Relaxed surfaces of SiTe2 (R3)

Miller indices refer to the conventional cell with roughly a = 10.8 Å, c = 9.7 Å. A slab's termination, or an adsorbate's site, needn't be the most stable one. Unless it was free, the lattice is the bulk crystal's, which may come from another functional.

A (11-20) slab (9 Si and 18 Te atoms), relaxed in r2SCAN+rVV10 with the first 17 atoms held:
27
Lattice="7.0359 0 0 -2.4819 8.6825 0 0 0 32.6603" pbc="T T F"
Te -0.914 3.304 12.526
Si 5.147 0.96 12.578
Si -0.927 7.836 13.181
Te 2.79 1.361 13.402
Te 3.798 8.06 14.159
Te 0.369 6.322 14.738
Si -0.945 4.155 14.908
Te 3.702 4.421 15.622
Te 0.351 2.488 16.281
Te -2.155 7.645 17.922
Si 3.906 5.301 17.974
Si 0.314 3.495 18.577
Te 1.549 5.703 18.798
Te 5.039 3.719 19.555
Te 1.61 1.98 20.134
Si -2.186 8.496 20.304
Te 4.943 0.079 21.019
Te 1.145 0.311 7.366
Si -2.071 8.561 9.508
Te 5.111 0.469 10.102
Te -0.775 6.92 10.851
Te -0.914 7.033 21.877
Si 4.965 0.142 23.567
Te 3.293 2.014 23.795
Si -0.554 8.584 23.819
Te 1.18 7.04 24.848
Te -0.102 0.817 24.955

A (11-20) slab (9 Si and 18 Te atoms), relaxed in r2SCAN+rVV10 with the first 12 atoms held:
27
Lattice="7.0359 0 0 -2.4819 8.6825 0 0 0 29.7333" pbc="T T F"
Te 0.369 6.322 11.642
Si -0.945 4.155 11.811
Te 3.702 4.421 12.526
Te 0.351 2.488 13.184
Te -2.155 7.645 14.826
Si 3.906 5.301 14.877
Si 0.314 3.495 15.481
Te 1.549 5.703 15.702
Te 5.039 3.719 16.459
Te 1.61 1.98 17.038
Si -2.186 8.496 17.207
Te 4.943 0.079 17.922
Te 4.438 0.127 7.313
Te -0.673 8.003 7.659
Te -0.923 3.286 9.432
Si 5.006 1.013 9.622
Si -0.802 7.994 10.156
Te 3.847 7.929 10.883
Te 2.958 1.313 11.027
Te -0.873 6.856 18.595
Te 5.775 3.494 20.14
Si 5.189 1.018 20.254
Si -0.857 7.847 20.898
Te 2.849 1.358 21.162
Te 3.918 8.278 21.942
Si -0.029 3.706 22.294
Te 0.283 6.209 22.475

A (10-11) slab (12 Si and 24 Te atoms), relaxed in r2SCAN+rVV10 with the first 12 atoms held:
36
Lattice="7.0359 0 0 2.4819 13.8512 0 0 0 27.7899" pbc="T T F"
Te 2.461 4.109 11.86
Te 3.702 11.034 11.86
Si 4.85 4.832 12.101
Si 6.091 11.758 12.101
Te 3.64 0.296 12.931
Te 4.881 7.221 12.931
Te 6.164 3.606 13.895
Te 7.405 10.532 13.895
Te 2.558 2.967 15.612
Te 3.798 9.893 15.612
Si 4.868 3.87 16.051
Si 6.109 10.796 16.051
Te 1.686 9 7.359
Te 4.085 1.518 8.891
Te 5.092 8.108 8.925
Si 7.455 9.101 9.383
Te 7.31 11.575 9.917
Te 6.21 4.927 9.974
Te 0.634 0.65 10.123
Si 6.005 2.437 10.176
Si 2.773 1.718 11.03
Si 3.841 8.61 11.084
Te 1.478 7.802 11.306
Te 6.119 13.253 16.625
Te 4.791 6.281 16.664
Te 6.217 2.218 17.511
Te 7.315 9.336 17.743
Si 1.389 3.414 17.798
Si 2.738 9.982 17.896
Si 1.769 0.084 18.118
Te 8.042 5.802 18.317
Si 3.447 6.119 18.819
Te 2.738 12.23 19.096
Te 2.578 2.162 19.647
Te 3.633 8.487 19.729
Te 4.225 4.567 20.561

A (3-1-21) slab (12 Si and 24 Te atoms), relaxed in r2SCAN+rVV10 with the first 24 atoms held:
36
Lattice="7.0359 0 0 -3.3131 14.0974 0 0 0 31.7657" pbc="T T F"
Te 0.485 9.862 11.654
Te 4.943 4.643 12.232
Si 2.796 10.444 12.471
Si 0.296 5.163 12.791
Te 4.031 8.319 13.112
Si -0.648 9.006 13.721
Te 1.61 3.226 13.777
Te 2.833 12.253 14.208
Te 0.327 6.86 14.666
Te 5.039 1.841 14.977
Te -0.852 10.719 15.556
Si 0.314 2.423 15.795
Si 1.537 11.239 16.114
Te 1.549 0.298 16.436
Si 3.906 0.985 17.044
Te 2.851 9.302 17.1
Te 0.351 4.232 17.531
Te 1.568 12.936 17.989
Te -0.756 7.917 18.301
Te 3.702 2.698 18.879
Si 1.555 8.499 19.118
Si 6.091 3.217 19.438
Te 2.79 6.374 19.759
Si 5.147 7.061 20.367
Te 3.687 4.322 8.102
Te -0.048 2.067 9.212
Si 1.972 3.433 9.751
Si 5.001 3.327 10.044
Te 3.858 11.603 10.62
Te 3.35 1.548 10.712
Te 1.614 5.73 10.744
Te 1.7 10.276 20.894
Te -0.95 4.876 21.307
Te -1.947 8.451 22.473
Si 0.236 9.577 22.757
Te 0.665 10.488 24.832
